Relaxed surfaces of Ba4Zn5As4O3 (I-4m2)

Miller indices refer to the conventional cell with roughly a = 4.2 Å, c = 38.6 Å. A slab's termination, or an adsorbate's site, needn't be the most stable one. Unless it was free, the lattice is the bulk crystal's, which may come from another functional.

A (107) slab (16 As, 16 Ba, 12 O and 20 Zn atoms), relaxed in r2SCAN+rVV10 with the first 25 atoms held:
64
Lattice="4.1384 0 0 -2.0692 24.2367 0 0 0 28.7167" pbc="T T F"
As 0 12.885 12.343
Zn 0 2.719 12.507
As 2.069 16.52 12.471
Ba 0 6.555 12.786
O 2.069 20.527 12.877
Ba 2.069 10.262 12.968
Zn 2.069 14.079 13.233
As 0 0.297 13.283
As 2.069 3.932 13.411
O 2.069 7.79 13.707
Ba 0 21.94 13.931
Zn 2.069 1.501 14.181
O 0 19.291 14.536
Zn 2.069 19.29 14.536
Zn 0 12.862 14.906
Ba 0 16.64 15.142
As 0 10.412 15.661
Zn 0 0.245 15.825
As 2.069 14.047 15.789
Ba 0 4.082 16.104
O 2.069 18.053 16.195
Ba 2.069 7.788 16.286
Zn 2.069 11.606 16.551
As 2.069 22.06 16.601
As 2.069 1.459 16.73
O 2.069 0.129 8.091
Zn 0 0.409 8.32
Zn 0 17.822 8.531
Ba 0 21.806 8.515
As 2.069 19.023 8.945
As 0 15.345 8.956
Zn 0 5.196 9.45
Ba 0 9.072 9.363
O 2.069 23.045 9.614
As 0 2.766 9.848
Ba 2.069 12.907 9.848
As 2.069 6.424 9.904
Zn 2.069 16.55 9.85
O 2.069 10.36 10.01
Ba 2.069 0.262 10.747
Zn 2.069 3.877 10.824
O 0 21.76 11.174
Zn 2.069 21.786 11.24
Zn 0 15.406 11.517
Ba 0 19.142 11.811
O 2.069 5.386 16.922
Ba 0 19.515 17.232
Zn 0 23.286 17.549
O 0 16.833 17.872
Zn 2.069 16.887 17.874
Zn 0 10.496 18.268
Ba 0 14.176 18.5
As 0 8.009 19.14
As 2.069 11.63 19.132
Zn 2.069 22.124 19.169
Ba 2.069 5.457 19.452
Zn 2.069 9.21 19.55
O 2.069 15.712 19.521
Ba 0 1.716 19.658
O 2.069 3.151 19.891
As 2.069 19.572 20.055
As 0 23.22 20.119
Ba 0 17.058 20.457
Zn 0 20.815 20.471

A (116) slab (16 As, 16 Ba, 12 O and 20 Zn atoms), relaxed in r2SCAN+rVV10 with the first 20 atoms held:
64
Lattice="5.8526 0 0 0 21.3235 0 0 0 26.6452" pbc="T T F"
O 4.389 2.228 11.989
As 2.926 5.811 12.002
Zn 2.926 12.89 11.989
As 2.926 19.97 11.976
Ba 0 0.223 12.689
Ba 0 14.497 12.715
Zn 1.463 18.01 12.697
Zn 4.389 17.988 12.687
As 0 8.537 13.234
O 1.463 12.287 13.322
O 4.389 12.288 13.323
As 2.926 16.039 13.412
Zn 4.389 6.566 13.949
Ba 2.926 10.079 13.93
Ba 2.926 3.03 13.957
Zn 1.463 6.587 13.958
As 0 18.765 14.643
O 1.463 1.024 14.656
As 0 4.606 14.669
Zn 0 11.685 14.656
As 5.804 10.787 7.721
O 4.236 14.467 8.211
Ba 2.92 12.382 8.317
Ba 2.679 5.487 8.696
Zn 1.24 9.104 8.788
Zn 4.477 9.123 8.764
As 0.074 21.105 9.184
As 5.74 6.993 9.253
Zn 5.612 13.976 9.292
O 1.915 3.539 9.611
Ba 3.054 1.363 9.908
Ba 2.956 15.751 9.88
O 1.324 13.608 10.233
Zn 1.338 19.379 10.181
Zn 4.583 19.41 10.202
As 2.875 9.689 10.552
As 0 17.28 10.67
O 4.235 13.451 10.796
Ba 5.851 4.106 11.222
Ba 5.823 11.312 11.233
Zn 1.407 7.705 11.3
Zn 4.384 7.742 11.318
Zn 1.458 16.834 15.327
Zn 4.333 16.871 15.346
Ba 2.896 13.264 15.412
Ba 2.925 20.47 15.423
O 1.309 11.124 15.849
As 2.927 7.295 15.975
As 5.802 14.886 16.093
Zn 1.657 5.166 16.443
O 4.251 10.968 16.412
Zn 4.265 5.196 16.464
Ba 0.128 1.889 16.737
Ba 0.03 8.825 16.766
O 4.841 21.037 17.034
Zn 2.686 10.6 17.353
As 2.813 17.583 17.393
As 3 3.47 17.461
Zn 1.55 15.453 17.881
Zn 4.167 15.472 17.857
Ba 5.605 19.089 17.949
Ba 5.846 12.194 18.328
O 1.31 10.109 18.435
As 2.878 13.789 18.924

A (107) slab (16 As, 16 Ba, 12 O and 20 Zn atoms), relaxed in r2SCAN+rVV10 with the first 26 atoms held:
64
Lattice="4.1384 0 0 -2.0692 24.2367 0 0 0 28.7027" pbc="T T F"
As 2.069 22.283 11.973
As 2.069 1.681 12.101
Zn 2.069 12.116 12.137
Ba 2.069 15.953 12.416
O 2.069 5.687 12.507
Ba 0 19.659 12.598
As 2.069 9.695 12.913
Zn 0 23.477 12.863
As 0 13.329 13.042
O 0 17.188 13.337
Ba 0 7.101 13.561
Zn 0 10.899 13.811
O 0 4.452 14.167
Zn 2.069 4.451 14.166
Zn 2.069 22.259 14.536
Ba 0 1.801 14.772
As 2.069 19.81 15.291
As 0 23.445 15.42
Zn 2.069 9.643 15.455
Ba 2.069 13.48 15.734
O 2.069 3.214 15.825
Ba 0 17.186 15.916
As 2.069 7.221 16.231
Zn 0 21.004 16.181
As 0 10.856 16.36
O 0 14.715 16.655
Zn 0 2.888 8.159
Ba 0 6.726 8.293
As 0 0.449 8.588
As 2.069 4.093 8.573
Ba 2.069 18.464 9.013
O 2.069 8.043 9.181
Zn 2.069 14.637 9.166
Zn 2.069 1.643 9.504
As 2.069 12.223 9.537
Ba 0 22.26 9.483
As 0 15.894 9.558
O 0 19.755 9.714
Ba 0 9.666 10.227
Zn 0 13.339 10.49
O 0 6.926 10.829
Zn 2.069 6.984 10.902
Zn 0 0.541 11.159
Ba 0 4.286 11.477
Ba 0 4.657 16.875
Zn 0 8.435 17.19
O 0 2.014 17.53
Zn 2.069 2.131 17.584
Zn 2.069 19.948 17.94
Ba 2.069 23.586 17.973
Zn 2.069 7.182 18.796
As 2.069 17.46 18.772
As 0 21.075 18.82
O 2.069 0.729 19.111
Ba 0 14.821 19.131
Ba 2.069 11.069 19.308
Zn 0 18.633 19.253
O 0 12.507 19.559
As 2.069 4.596 19.656
As 0 8.277 19.754
Zn 0 5.843 20.075
Ba 0 1.969 20.252
Zn 0 23.367 20.388
O 2.069 23.631 20.619

A (105) slab (12 As, 12 Ba, 9 O and 15 Zn atoms), relaxed in r2SCAN+rVV10 with the first 20 atoms held:
48
Lattice="4.1384 0 0 -2.0692 22.015 0 0 0 27.9618" pbc="T T F"
Ba 0 7.217 11.742
Zn 0 3.382 12.045
O 2.069 8.576 12.466
Ba 0 17.542 12.551
As 2.069 4.718 12.756
Zn 0 13.771 12.888
As 0 1.105 13.177
O 2.069 19.097 13.379
As 2.069 15.076 13.582
Zn 2.069 2.431 13.883
As 0 11.463 14.003
Ba 0 20.654 14.208
Zn 2.069 12.777 14.703
Ba 2.069 8.963 15.016
O 0 18.126 15.206
Zn 2.069 18.125 15.206
Ba 0 5.272 15.395
Zn 0 1.437 15.698
O 2.069 6.632 16.119
Ba 0 15.597 16.204
O 2.069 0.174 8.11
Zn 0 0.517 8.302
Ba 0 19.692 8.831
As 0 3.096 9.443
Zn 0 15.747 9.523
As 2.069 17.006 9.73
O 2.069 21.056 9.768
Zn 2.069 3.976 10.296
As 0 13.363 10.334
Ba 2.069 0.591 10.707
Zn 2.069 14.692 11.011
O 0 19.997 11.485
Zn 2.069 19.997 11.535
Ba 2.069 11.089 11.599
As 2.069 2.765 16.375
Zn 0 11.903 16.588
As 2.069 21.093 16.744
O 2.069 17.27 17.026
As 2.069 13.151 17.243
Zn 2.069 0.498 17.529
As 0 9.554 17.778
Ba 0 18.741 17.793
Zn 2.069 10.814 18.019
Ba 2.069 7.067 18.569
Zn 2.069 21.737 19.2
Ba 0 3.382 19.336
O 2.069 4.838 19.338
As 2.069 0.526 20.057

A (114) slab (32 As, 32 Ba, 24 O and 40 Zn atoms), relaxed in r2SCAN+rVV10 with the first 50 atoms held:
128
Lattice="11.7052 0 0 2.9263 20.2947 0 0 0 27.0082" pbc="T T F"
Ba 5.853 16.919 11.595
Ba 11.705 16.919 11.595
Ba 2.926 6.985 11.659
Ba 8.779 6.985 11.659
Zn 1.463 3.458 12.125
Zn 4.389 3.481 12.132
Zn 7.316 3.458 12.125
Zn 10.242 3.481 12.132
Zn 7.316 13.438 12.075
Zn 13.168 13.438 12.075
Zn 4.389 13.461 12.081
Zn 10.242 13.461 12.081
Zn 2.926 18.607 12.103
Zn 8.779 18.607 12.103
Ba 5.853 9.934 12.547
Ba 11.705 9.934 12.547
Ba 2.926 0 12.611
Ba 8.779 0 12.611
As 2.926 11.591 13.046
As 8.779 11.591 13.046
As 5.853 1.62 13.099
As 11.705 1.62 13.099
O 4.389 8.038 13.504
O 10.242 8.038 13.504
O 4.389 18.186 13.504
O 7.316 18.184 13.504
O 10.242 18.186 13.504
O 13.168 18.184 13.504
As 5.853 14.455 13.909
As 11.705 14.455 13.909
As 2.926 4.485 13.962
As 8.779 4.485 13.962
Ba 2.926 16.075 14.397
Ba 8.779 16.075 14.397
Ba 5.853 6.141 14.461
Ba 11.705 6.141 14.461
Zn 1.463 2.637 14.934
Zn 4.389 2.614 14.927
Zn 7.316 2.637 14.934
Zn 10.242 2.614 14.927
Zn 4.389 12.595 14.877
Zn 7.316 12.618 14.883
Zn 10.242 12.595 14.877
Zn 13.168 12.618 14.883
Zn 5.853 17.763 14.905
Zn 11.705 17.763 14.905
Ba 2.926 9.09 15.349
Ba 8.779 9.09 15.349
Ba 2.926 19.451 15.413
Ba 8.779 19.451 15.413
As 8.849 5.969 8.145
As 11.714 16.037 8.141
As 5.868 15.994 8.152
O 7.436 19.688 8.163
O 13.294 19.674 8.16
As 3.036 6.126 8.256
Ba 2.91 17.624 8.527
Ba 8.747 17.63 8.528
Ba 6.087 7.459 8.771
Ba 11.772 7.815 9.08
Zn 6.073 19.314 9.31
Zn 11.927 19.289 9.303
Zn 7.529 4.453 9.439
Zn 1.669 4.558 9.449
Zn 7.157 14.443 9.406
Zn 4.546 14.478 9.415
Zn 10.393 14.505 9.393
Zn 13 14.491 9.399
Zn 4.258 4.479 9.456
Zn 10.131 4.491 9.47
Ba 5.815 0.861 9.64
Ba 11.665 0.851 9.636
Ba 8.68 10.53 9.889
Ba 2.753 10.918 9.865
As 11.662 12.478 10.143
As 2.915 2.495 10.211
As 8.805 2.472 10.245
As 5.801 12.44 10.166
O 4.506 19.086 10.298
O 10.355 19.088 10.294
O 10.244 8.904 10.541
O 6.962 8.787 10.601
O 1.74 8.978 10.709
O 7.451 19.012 10.858
O 13.302 19.003 10.857
As 5.882 5.254 11.139
As 2.918 15.306 11.093
As 8.773 15.292 11.09
As 11.732 5.285 11.166
As 5.879 10.79 15.842
As 2.92 0.784 15.919
As 8.771 0.768 15.914
As 11.736 10.822 15.869
O 10.376 17.357 16.148
O 4.525 17.369 16.154
O 7.592 7.098 16.299
O 1.11 7.287 16.407
O 4.391 7.17 16.467
O 7.431 17.287 16.711
O 13.282 17.276 16.712
As 11.652 3.637 16.842
As 2.953 13.606 16.764
As 8.767 13.577 16.797
As 5.81 3.596 16.866
Ba 8.605 5.158 17.143
Ba 2.827 5.544 17.119
Ba 5.823 15.223 17.37
Ba 11.657 15.214 17.37
Zn 4.279 11.587 17.538
Zn 1.303 1.634 17.602
Zn 4.543 1.568 17.615
Zn 7.149 1.582 17.609
Zn 10.396 1.598 17.593
Zn 7.522 11.514 17.559
Zn 1.676 11.625 17.569
Zn 10.111 11.593 17.552
Zn 3.146 17.052 17.697
Zn 9.001 17.083 17.706
Ba 5.919 8.261 17.928
Ba 11.941 8.617 18.237
Ba 5.815 18.743 18.479
Ba 11.694 18.74 18.48
As 8.889 9.947 18.752
O 4.508 16.684 18.848
O 10.369 16.69 18.845
As 5.863 0.033 18.865
As 0.014 0.086 18.858
As 2.997 10.109 18.863
